Relaxed surfaces of Cu2HfTe3 (Cc)

Miller indices refer to the conventional cell with roughly a = 7.5 Å, b = 13.0 Å, c = 7.5 Å, beta = 109.4°. A slab's termination, or an adsorbate's site, needn't be the most stable one. Unless it was free, the lattice is the bulk crystal's, which may come from another functional.

A (11-1) slab (8 Cu, 4 Hf and 12 Te atoms), relaxed in r2SCAN with the first 10 atoms held:
24
Lattice="7.4509 0 0 2.4799 8.3195 0 0 0 25.9744" pbc="T T F"
Cu 9.036 6.425 10.991
Hf 7.756 2.068 11.079
Te 7.661 4.555 12.336
Te 6.461 0.173 12.527
Cu 4.057 0.995 13.02
Cu 5.164 5.194 12.954
Te 5.251 7.434 14.225
Te 4.075 3.255 14.257
Cu 0.405 0.026 14.698
Hf 1.512 4.017 14.74
Te 6.64 2.322 8.651
Te 7.654 6.834 8.84
Cu 6.896 4.606 9.669
Cu 4.749 3.297 10.043
Te 2.963 1.491 10.598
Te 4.01 5.645 10.629
Hf 6.315 7.158 11.229
Cu 2.772 1.638 16.085
Te 9.3 6.367 16.124
Te 7.703 2.134 16.186
Cu 4.993 2.87 16.694
Hf 6.644 7.054 16.658
Te 5.397 5.105 17.899
Te 4.052 0.98 18.171

A (11-1) slab (8 Cu, 4 Hf and 12 Te atoms), relaxed in r2SCAN with the first 10 atoms held:
24
Lattice="7.4509 0 0 2.4799 8.3195 0 0 0 26.2311" pbc="T T F"
Te 9.191 6.407 11.321
Te 7.69 2.115 11.364
Cu 5.318 3.091 11.674
Hf 6.517 7.054 11.763
Te 3.943 1.221 13.02
Te 5.222 5.159 13.211
Cu 1.446 1.86 13.638
Cu 2.819 5.98 13.704
Te 1.533 4.1 14.909
Te 2.837 8.241 14.94
Te 7.627 4.429 7.773
Te 4.123 3.07 9.169
Te 5.446 7.302 9.291
Cu 6.053 4.709 9.814
Hf 1.642 3.995 9.895
Cu 2.938 1.299 10.523
Cu 3.478 8.13 10.636
Cu 6.545 4.868 15.385
Hf 5.279 0.758 15.483
Hf 2.389 1.898 16.34
Te 4.999 3.097 16.765
Te 6.289 7.228 16.765
Cu 3.859 8.039 17.339
Te 1.172 1.817 18.716

A (110) slab (8 Cu, 4 Hf and 12 Te atoms), relaxed in r2SCAN with the first 10 atoms held:
24
Lattice="7.4509 0 0 -1.2383 7.4384 0 0 0 26.9882" pbc="T T F"
Cu 4.057 0.747 11.471
Te 5.222 7.269 11.75
Cu 5.318 4.742 12.255
Te 0.24 3.857 12.771
Cu 0.405 1.342 13.314
Te 2.771 0.381 13.674
Te 3.943 4.487 14.544
Cu 1.446 5.375 14.485
Hf 4.037 1.888 15.547
Te 6.711 1.126 15.731
Te 5.428 5.983 7.591
Te 0.257 2.592 8.334
Cu 5.898 4.205 9.316
Hf 0.43 0.002 9.398
Te 1.877 6.717 9.528
Hf 1.434 4.125 10.292
Te 3.976 3.177 10.693
Hf 5.031 5.994 16.593
Cu 0.911 2.68 16.83
Cu 2.086 6.751 16.787
Te 0.117 5.065 16.874
Cu 2.851 4.18 16.967
Te 2.88 1.668 17.994
Te 3.599 5.801 18.828

A (101) slab (20 Cu, 10 Hf and 30 Te atoms), relaxed in r2SCAN with the first 24 atoms held:
60
Lattice="12.2138 0 0 0 12.9094 0 0 0 26.0539" pbc="T T F"
Cu 4.713 1.108 11.805
Cu 10.82 5.347 11.805
Te 6.216 7.695 11.84
Te 0.109 11.669 11.84
Hf 10.751 1.054 12.006
Te 6.224 3.19 11.982
Te 0.117 3.264 11.982
Hf 4.644 5.401 12.006
Te 12.196 7.522 12.044
Cu 10.664 9.606 11.964
Cu 4.557 9.759 11.964
Te 6.089 11.842 12.044
Te 3.192 1.24 14.01
Te 9.299 5.214 14.01
Cu 1.69 7.562 13.975
Cu 7.797 11.802 13.975
Cu 7.641 3.151 14.134
Cu 1.534 3.304 14.134
Te 9.172 1.067 14.214
Te 3.066 5.388 14.214
Hf 7.727 7.509 14.176
Te 3.2 9.645 14.152
Te 9.307 9.719 14.152
Hf 1.62 11.855 14.176
Te 0.005 3.086 7.651
Te 6.112 3.369 7.651
Te 0.315 7.353 7.779
Te 6.422 12.011 7.779
Hf 5.922 1.377 9.378
Hf 12.028 5.078 9.378
Te 9.674 9.638 9.572
Te 3.567 9.726 9.572
Cu 1.469 2.903 9.715
Cu 7.576 3.552 9.715
Te 3.146 1.005 9.763
Te 9.102 1.29 9.81
Te 2.995 5.164 9.81
Te 9.252 5.449 9.763
Hf 1.815 7.702 9.957
Hf 7.922 11.663 9.957
Cu 8.429 7.713 10.554
Cu 2.322 11.651 10.554
Cu 11.484 1.003 15.357
Cu 5.377 5.451 15.357
Cu 10.744 8.544 15.768
Cu 4.637 10.82 15.768
Cu 1.659 1.208 16.22
Cu 7.766 5.247 16.22
Hf 4.784 0.825 16.318
Te 6.176 3.195 16.346
Te 0.07 3.26 16.346
Hf 10.891 5.629 16.318
Te 6.063 7.759 16.308
Te 12.17 11.605 16.308
Te 0.649 7.513 16.467
Te 6.756 11.851 16.467
Cu 8.631 7.551 16.785
Cu 2.524 11.813 16.785
Te 3.082 0.781 18.407
Te 9.188 5.674 18.407
